Relaxed point defects in LiTa3O8 (P21/c)

Each is one defect in a periodic cell, named by the atoms that it adds and removes. Nearby atoms may have rearranged, and its site needn't be the most stable one. Unless it was free, the lattice is the bulk crystal's, which may come from another functional.

Nb in place of one Ta atom (Li8NbO64Ta23, charge +2), loosely relaxed in r2SCAN:
96
Lattice="7.4633 -5.0443 0.0059 7.4633 5.0443 0.0059 2.9227 0 14.5844" pbc="T T T"
O 2.456 -0.499 0.544
O 9.911 -0.522 0.609
O 6.117 -2.205 0.712
O 6.135 2.857 0.696
Li 8.844 -3.773 1.091
Ta 5.221 1.214 1.092
Li 8.843 1.232 1.093
Ta 12.658 1.209 1.117
O 14.483 0.343 1.437
O 7.014 0.324 1.455
O 3.57 2.129 1.495
O 10.998 2.115 1.479
O 4.695 -0.425 2.227
O 8.508 3.026 2.234
O 8.5 -2.039 2.262
Ta 2.94 -1.27 2.299
O 12.142 -0.416 2.277
Ta 6.803 3.749 2.312
Ta 6.785 -1.331 2.352
Ta 10.395 -1.327 2.436
O 5.813 2.088 3.132
O 5.8 -2.987 3.17
O 2.185 0.318 3.202
O 9.551 0.289 3.304
O 10.518 -2.199 4.138
O 10.555 2.879 4.079
O 6.766 -0.508 4.164
O 14.203 -0.475 4.15
Ta 13.184 1.059 4.843
Ta 5.968 1.225 4.801
Ta 9.709 1.399 4.819
Ta 9.855 -3.891 4.896
O 7.944 2.215 4.903
O 8.009 -3.046 5.001
O 11.486 0.377 5.095
O 4.261 0.478 5.11
O 9.124 4.637 5.835
O 5.524 -2.278 5.86
O 5.698 2.73 5.938
Nb 7.317 -1.683 6.133
O 8.488 -0.011 6.079
Li 3.725 -1.29 6.237
Ta 7.434 3.768 6.188
Li 11.463 -1.409 6.313
O 7.109 0.408 6.516
O 13.943 0.337 6.556
O 10.199 -3.007 6.733
O 10.177 1.981 6.706
O 7.641 -2.09 7.888
O 7.693 3.071 7.876
O 3.909 -0.313 7.985
O 11.338 -0.335 8.007
Ta 10.448 -3.734 8.449
Ta 10.432 1.288 8.444
Li 14.031 1.252 8.553
O 12.24 -2.831 8.736
Li 6.712 1.369 8.655
O 12.221 2.206 8.716
O 8.777 -4.642 8.77
O 8.772 0.385 8.807
O 6.268 -0.497 9.521
O 9.911 2.953 9.549
O 9.895 -2.099 9.559
O 13.729 -0.493 9.569
Ta 4.549 -1.205 9.658
Ta 12.016 -1.204 9.693
Ta 8.187 3.861 9.741
Ta 8.164 -1.202 9.767
O 3.581 0.45 10.42
O 11.044 0.456 10.429
O 7.301 -2.866 10.467
O 7.322 2.189 10.451
O 8.258 -0.345 11.43
O 15.741 -0.338 11.433
O 12.015 2.976 11.448
O 12.006 -2.068 11.457
Ta 7.413 1.341 12.146
Ta 11.029 -3.723 12.21
Ta 11.033 1.308 12.215
Ta 14.876 1.316 12.155
O 9.318 -3.013 12.326
O 5.684 0.428 12.302
O 13.141 0.422 12.337
O 9.323 2.027 12.317
O 6.817 -2.13 13.114
O 14.274 -2.127 13.121
O 3.351 -0.314 13.14
O 10.814 -0.317 13.164
Ta 5.143 -1.226 13.393
Li 8.961 -1.237 13.403
Li 8.972 3.826 13.385
Ta 12.604 -1.217 13.47
O 11.699 -2.85 13.879
O 11.697 2.202 13.87
O 7.907 0.517 13.991
O 15.362 0.509 14.011

Nb in place of one Ta atom (Li8NbO64Ta23, charge -2, atomic moments summing to 1.8 μB), loosely relaxed in r2SCAN:
96
Lattice="7.4633 -5.0443 0.0059 7.4633 5.0443 0.0059 2.9227 0 14.5844" pbc="T T T"
O 9.928 -0.481 0.512
O 2.469 -0.532 0.576
O 6.148 -2.175 0.713
O 6.181 2.866 0.701
Li 8.93 -3.77 1.202
Ta 5.245 1.239 1.153
Li 8.882 1.241 1.218
Ta 12.698 1.228 1.159
O 14.555 0.363 1.426
O 7.071 0.327 1.46
O 3.604 2.069 1.451
O 11.046 2.142 1.493
O 8.475 -2.074 2.286
O 4.703 -0.418 2.26
O 12.295 -0.383 2.269
O 8.523 3.038 2.273
Ta 6.816 -1.308 2.375
Nb 10.415 -1.257 2.393
Ta 6.799 3.786 2.352
Ta 2.947 -1.289 2.457
O 5.859 2.09 3.147
O 5.835 -2.965 3.16
O 2.138 0.34 3.197
O 9.573 0.44 3.216
O 10.486 -2.209 4.17
O 6.81 -0.439 4.183
O 14.294 -0.433 4.184
O 10.538 2.891 4.153
Ta 9.726 -3.77 4.879
Ta 5.846 1.235 4.928
Ta 9.691 1.235 4.875
Ta 13.31 1.221 4.941
O 7.927 -2.947 5.081
O 4.148 0.486 5.062
O 11.601 0.498 5.058
O 7.934 2.112 5.068
O 5.608 -2.19 5.877
O 9.08 -0.38 5.85
O 5.608 2.859 5.868
O 9.087 4.637 5.853
Li 3.758 -1.274 6.13
Li 11.23 -1.285 6.128
Ta 7.411 -1.279 6.152
Ta 7.437 3.776 6.159
O 6.505 0.35 6.606
O 13.96 0.343 6.621
O 10.18 -3.055 6.762
O 10.205 2.014 6.759
O 7.646 -1.98 7.878
O 7.652 3.053 7.884
O 3.877 -0.347 8.004
O 11.334 -0.346 8.003
Li 6.613 1.286 8.437
Ta 10.434 1.29 8.441
Li 14.081 1.282 8.45
Ta 10.425 -3.767 8.452
O 12.234 -2.857 8.744
O 8.764 -4.652 8.798
O 8.765 0.398 8.783
O 12.239 2.187 8.751
O 9.898 -2.099 9.552
O 6.244 -0.488 9.561
O 13.705 -0.49 9.563
O 9.907 2.944 9.559
Ta 4.538 -1.218 9.671
Ta 8.146 -1.225 9.713
Ta 11.999 -1.22 9.666
Ta 8.138 3.796 9.719
O 3.579 0.434 10.443
O 11.04 0.438 10.441
O 7.337 -2.859 10.485
O 7.346 2.18 10.496
O 11.998 -2.092 11.434
O 8.257 -0.344 11.398
O 15.711 -0.345 11.413
O 12.011 2.963 11.451
Ta 11.052 -3.741 12.243
Ta 7.444 1.284 12.205
Ta 11.047 1.306 12.228
Ta 14.907 1.288 12.181
O 9.344 -3.014 12.327
O 5.677 0.416 12.334
O 13.142 0.435 12.316
O 9.346 2.04 12.326
O 6.818 -2.128 13.111
O 14.283 -2.134 13.1
O 3.349 -0.342 13.149
O 10.801 -0.334 13.134
Ta 12.616 -1.22 13.438
Li 8.972 3.801 13.447
Li 8.975 -1.25 13.459
Ta 5.158 -1.234 13.465
O 11.709 -2.865 13.888
O 11.709 2.178 13.888
O 7.948 0.52 13.998
O 15.398 0.534 14.009

Nb in place of one Ta atom (Li8NbO64Ta23, charge -1, atomic moments summing to 0.9 μB), loosely relaxed in r2SCAN:
96
Lattice="7.4633 -5.0443 0.0059 7.4633 5.0443 0.0059 2.9227 0 14.5844" pbc="T T T"
O 2.465 -0.534 0.572
O 9.943 -0.514 0.554
O 6.144 -2.174 0.708
O 6.17 2.859 0.696
Ta 5.243 1.234 1.137
Ta 12.707 1.225 1.147
Li 8.931 -3.78 1.183
Li 8.867 1.24 1.202
O 14.53 0.349 1.429
O 7.054 0.327 1.454
O 3.597 2.06 1.464
O 11.04 2.14 1.485
O 12.239 -0.392 2.234
O 8.481 -2.063 2.281
O 4.699 -0.421 2.256
O 8.516 3.035 2.263
Ta 2.962 -1.312 2.437
Ta 6.813 -1.31 2.378
Ta 6.796 3.766 2.362
Nb 10.43 -1.3 2.457
O 5.849 2.09 3.144
O 5.835 -2.963 3.152
O 2.122 0.34 3.185
O 9.596 0.425 3.208
O 10.527 2.889 4.139
O 10.505 -2.19 4.188
O 6.802 -0.438 4.172
O 14.279 -0.435 4.169
Ta 9.69 -3.819 4.863
Ta 5.842 1.23 4.919
Ta 9.685 1.226 4.872
Ta 13.3 1.218 4.93
O 4.134 0.5 5.043
O 7.935 -2.947 5.059
O 11.596 0.498 5.052
O 7.931 2.115 5.054
O 9.078 -0.382 5.84
O 9.082 4.653 5.843
O 5.611 -2.192 5.869
O 5.609 2.858 5.868
Li 3.761 -1.276 6.129
Li 11.208 -1.31 6.109
Ta 7.406 -1.28 6.154
Ta 7.415 3.764 6.162
O 6.501 0.348 6.599
O 13.962 0.343 6.607
O 10.181 -3.056 6.738
O 10.196 2.011 6.744
O 7.645 -1.986 7.87
O 7.649 3.053 7.876
O 3.869 -0.348 7.998
O 11.331 -0.345 8.004
Ta 10.424 -3.763 8.433
Li 6.608 1.292 8.439
Ta 10.433 1.289 8.43
Li 14.076 1.287 8.447
O 12.222 -2.859 8.736
O 12.228 2.187 8.742
O 8.757 -4.656 8.781
O 8.76 0.393 8.778
O 9.89 -2.105 9.549
O 6.24 -0.497 9.556
O 13.704 -0.499 9.561
O 9.895 2.941 9.557
Ta 4.534 -1.219 9.667
Ta 8.148 -1.218 9.713
Ta 11.997 -1.222 9.668
Ta 8.146 3.813 9.722
O 3.574 0.434 10.437
O 11.038 0.433 10.443
O 7.324 -2.864 10.475
O 7.327 2.176 10.477
O 12 -2.091 11.441
O 8.253 -0.345 11.398
O 15.716 -0.343 11.409
O 12.005 2.957 11.447
Ta 11.046 -3.739 12.222
Ta 7.431 1.298 12.179
Ta 11.046 1.302 12.222
Ta 14.891 1.302 12.171
O 9.337 -3.02 12.321
O 5.683 0.415 12.329
O 13.147 0.42 12.331
O 9.339 2.028 12.322
O 6.817 -2.131 13.103
O 14.28 -2.132 13.099
O 3.354 -0.335 13.145
O 10.814 -0.333 13.151
Li 8.97 -1.237 13.449
Li 8.967 3.81 13.443
Ta 5.148 -1.233 13.459
Ta 12.614 -1.229 13.468
O 11.709 -2.867 13.884
O 11.709 2.178 13.886
O 7.933 0.522 13.993
O 15.394 0.535 14.004

Nb in place of one Ta atom (Li8NbO64Ta23, charge -3, atomic moments summing to 2.6 μB), loosely relaxed in r2SCAN:
96
Lattice="7.4633 -5.0443 0.0059 7.4633 5.0443 0.0059 2.9227 0 14.5844" pbc="T T T"
O 9.924 -0.482 0.525
O 2.467 -0.533 0.572
O 6.145 -2.177 0.711
O 6.181 2.867 0.697
Li 8.931 -3.762 1.205
Ta 5.242 1.242 1.16
Li 8.88 1.248 1.214
Ta 12.693 1.224 1.172
O 14.56 0.365 1.433
O 7.069 0.334 1.459
O 3.602 2.076 1.46
O 11.049 2.147 1.501
O 8.464 -2.07 2.289
O 4.706 -0.411 2.259
O 12.3 -0.388 2.272
O 8.516 3.037 2.272
Ta 2.935 -1.277 2.447
Ta 6.808 -1.307 2.371
Nb 10.404 -1.251 2.399
Ta 6.79 3.789 2.354
O 5.858 2.089 3.145
O 5.833 -2.961 3.162
O 2.146 0.347 3.202
O 9.59 0.432 3.217
O 10.531 2.893 4.143
O 10.485 -2.198 4.161
O 6.805 -0.438 4.18
O 14.298 -0.434 4.186
Ta 9.73 -3.762 4.888
Ta 5.85 1.238 4.927
Ta 9.699 1.245 4.885
Ta 13.312 1.221 4.942
O 7.925 -2.947 5.076
O 4.151 0.484 5.058
O 11.604 0.494 5.058
O 7.927 2.113 5.057
O 9.078 -0.379 5.845
O 9.089 4.641 5.849
O 5.6 -2.189 5.874
O 5.602 2.863 5.864
Li 3.753 -1.27 6.124
Ta 7.415 -1.277 6.145
Li 11.23 -1.277 6.122
Ta 7.438 3.775 6.151
O 13.964 0.347 6.619
O 6.506 0.354 6.605
O 10.184 -3.048 6.76
O 10.2 2.012 6.752
O 7.648 -1.988 7.866
O 7.647 3.048 7.872
O 3.879 -0.344 8
O 11.345 -0.342 7.994
Li 6.619 1.277 8.442
Ta 10.434 1.29 8.448
Ta 10.424 -3.759 8.464
Li 14.087 1.275 8.458
O 12.248 -2.863 8.74
O 12.254 2.184 8.75
O 8.769 -4.656 8.787
O 8.779 0.396 8.781
O 9.921 -2.095 9.553
O 6.234 -0.485 9.559
O 13.7 -0.492 9.564
O 9.92 2.945 9.56
Ta 4.53 -1.221 9.663
Ta 8.128 -1.243 9.709
Ta 11.992 -1.228 9.661
Ta 8.13 3.786 9.712
O 3.58 0.442 10.442
O 11.039 0.439 10.439
O 7.361 -2.873 10.49
O 7.346 2.171 10.492
O 12.007 -2.088 11.442
O 15.696 -0.352 11.41
O 8.235 -0.346 11.401
O 12.014 2.964 11.454
Ta 11.057 -3.742 12.243
Ta 7.457 1.274 12.197
Ta 11.059 1.3 12.226
Ta 14.917 1.273 12.189
O 9.351 -3.011 12.339
O 5.671 0.421 12.344
O 13.125 0.433 12.321
O 9.351 2.037 12.329
O 6.813 -2.129 13.118
O 14.281 -2.132 13.107
O 3.342 -0.343 13.148
O 10.796 -0.337 13.138
Ta 12.623 -1.223 13.439
Li 8.97 3.798 13.441
Li 8.97 -1.251 13.458
Ta 5.16 -1.235 13.451
O 11.709 -2.864 13.893
O 11.705 2.18 13.893
O 7.944 0.518 14.013
O 15.389 0.525 14.026

Nb in place of one Ta atom (Li16NbO128Ta47), relaxed in r2SCAN:
192
Lattice="7.4633 -10.0887 0.0059 7.4633 10.0887 0.0059 2.9227 0 14.5844" pbc="T T T"
O 9.933 -5.574 0.588
O 2.469 -0.524 0.576
O 9.93 -0.528 0.584
O 9.924 4.52 0.582
O 6.138 -7.226 0.693
O 6.139 -2.184 0.711
O 6.147 2.861 0.709
O 6.146 7.907 0.705
Ta 5.222 -3.813 1.136
Li 1.422 1.222 1.14
Ta 5.242 1.229 1.133
Ta 12.7 1.237 1.143
Ta 5.243 6.279 1.131
Li 8.898 -3.807 1.154
Li 8.885 1.232 1.155
Li 8.882 6.28 1.156
O 7.035 -4.707 1.43
O 7.032 0.327 1.437
O 14.495 0.331 1.441
O 7.032 5.374 1.435
O 3.558 -2.908 1.472
O 11.032 -2.917 1.486
O 3.575 2.131 1.479
O 11.025 2.133 1.484
O 8.541 -7.096 2.256
O 4.682 -5.448 2.255
O 8.517 -2.022 2.26
O 4.702 -0.423 2.259
O 12.166 -0.43 2.263
O 8.517 3.022 2.261
O 4.71 4.622 2.261
O 8.517 8.073 2.262
Ta 10.445 -6.353 2.439
Nb 6.843 -6.348 2.372
Ta 2.959 -1.306 2.434
Ta 6.806 -1.309 2.376
Ta 10.425 -1.312 2.437
Ta 14.269 -1.301 2.382
Ta 6.81 3.739 2.376
Ta 10.426 3.735 2.437
O 5.845 -2.965 3.146
O 5.849 2.084 3.146
O 13.296 2.067 3.147
O 9.585 -4.712 3.182
O 13.312 -2.961 3.15
O 2.126 0.347 3.178
O 9.591 0.342 3.183
O 9.58 5.388 3.185
O 3.068 -2.178 4.117
O 10.53 -2.183 4.122
O 3.073 2.867 4.118
O 10.531 2.866 4.125
O 6.814 -5.478 4.167
O 6.811 -0.441 4.154
O 14.276 -0.439 4.161
O 6.813 4.605 4.154
Ta 5.849 -3.826 4.928
Ta 9.696 -3.836 4.869
Ta 2.234 1.213 4.865
Ta 5.853 1.216 4.924
Ta 9.699 1.211 4.869
Ta 13.314 1.219 4.926
Ta 5.853 6.262 4.923
Ta 9.695 6.255 4.868
O 7.957 -7.987 5.039
O 11.604 -4.543 5.041
O 7.957 -2.947 5.043
O 4.141 0.504 5.039
O 11.604 0.501 5.047
O 7.956 2.098 5.042
O 11.602 5.547 5.047
O 7.954 7.143 5.043
O 9.092 -5.437 5.822
O 1.629 -0.389 5.814
O 9.092 -0.392 5.821
O 9.091 4.653 5.823
O 5.628 -2.19 5.865
O 13.091 -2.193 5.869
O 5.628 2.851 5.863
O 13.092 2.853 5.869
Li 3.773 -1.288 6.144
Ta 7.419 -6.335 6.17
Li 11.239 -6.333 6.151
Ta 7.422 -1.292 6.167
Li 11.237 -1.29 6.15
Ta 14.883 -1.291 6.174
Ta 7.421 3.751 6.168
Li 11.237 3.755 6.151
O 6.514 -4.705 6.597
O 6.516 0.338 6.592
O 13.979 0.338 6.598
O 6.514 5.382 6.591
O 10.189 -8.09 6.724
O 10.189 -3.05 6.722
O 10.189 1.997 6.724
O 10.188 7.043 6.724
O 7.659 -7.039 7.875
O 7.661 -1.993 7.873
O 7.66 3.052 7.873
O 7.659 8.097 7.873
O 11.335 -5.378 8.004
O 3.871 -0.333 7.997
O 11.334 -0.334 8.004
O 11.334 4.711 8.004
Li 6.612 -3.75 8.448
Ta 10.428 -3.748 8.428
Ta 2.965 1.298 8.423
Li 6.612 1.293 8.445
Ta 10.429 1.297 8.428
Li 6.612 6.338 8.444
Ta 10.428 6.341 8.428
Li 14.074 1.292 8.452
O 4.758 -2.847 8.726
O 12.221 -2.848 8.732
O 4.758 2.197 8.727
O 12.221 2.197 8.732
O 8.758 -4.649 8.776
O 8.758 0.396 8.775
O 16.221 0.396 8.781
O 8.757 5.441 8.775
O 9.895 -7.138 9.554
O 6.245 -5.543 9.552
O 9.894 -2.094 9.553
O 6.245 -0.498 9.551
O 13.708 -0.499 9.557
O 9.893 2.951 9.554
O 6.245 4.546 9.551
O 9.894 7.996 9.554
Ta 8.152 -6.252 9.728
Ta 11.998 -6.257 9.672
Ta 4.534 -1.213 9.665
Ta 8.152 -1.206 9.726
Ta 11.997 -1.213 9.672
Ta 15.616 -1.206 9.732
Ta 8.152 3.838 9.726
Ta 11.997 3.832 9.672
O 11.039 -4.601 10.443
O 3.575 0.444 10.435
O 11.038 0.443 10.442
O 11.038 5.489 10.441
O 7.32 -2.861 10.473
O 14.782 -2.862 10.478
O 7.319 2.183 10.473
O 14.783 2.183 10.481
O 8.261 -5.383 11.413
O 4.542 -2.078 11.443
O 12.005 -2.08 11.449
O 8.261 -0.339 11.412
O 15.723 -0.339 11.418
O 4.543 2.967 11.445
O 12.003 2.965 11.449
O 8.261 4.705 11.412
Ta 7.427 -3.729 12.159
Ta 11.046 -3.735 12.22
Ta 3.583 1.31 12.213
Ta 7.428 1.315 12.158
Ta 11.046 1.309 12.219
Ta 14.891 1.315 12.169
Ta 7.428 6.36 12.158
Ta 11.045 6.354 12.219
O 9.336 -8.064 12.333
O 13.15 -4.616 12.34
O 9.335 -3.021 12.335
O 5.687 0.429 12.332
O 13.149 0.428 12.338
O 9.334 2.024 12.334
O 13.149 5.474 12.337
O 9.334 7.069 12.334
O 6.823 -2.125 13.109
O 14.286 -2.127 13.116
O 6.823 2.918 13.111
O 14.284 2.92 13.115
O 10.824 -5.37 13.161
O 3.359 -0.325 13.153
O 10.822 -0.326 13.158
O 10.82 4.719 13.157
Li 8.967 -6.272 13.436
Li 8.968 -1.23 13.441
Li 16.431 -1.226 13.445
Li 8.968 3.815 13.44
Ta 12.616 -6.27 13.464
Ta 5.152 -1.226 13.456
Ta 12.615 -1.226 13.462
Ta 12.613 3.819 13.462
O 11.71 -7.901 13.887
O 11.71 -2.857 13.888
O 11.708 2.187 13.887
O 11.708 7.233 13.886
O 7.917 -4.514 14.014
O 7.922 0.53 14.012
O 15.382 0.532 14.02
O 7.921 5.573 14.013
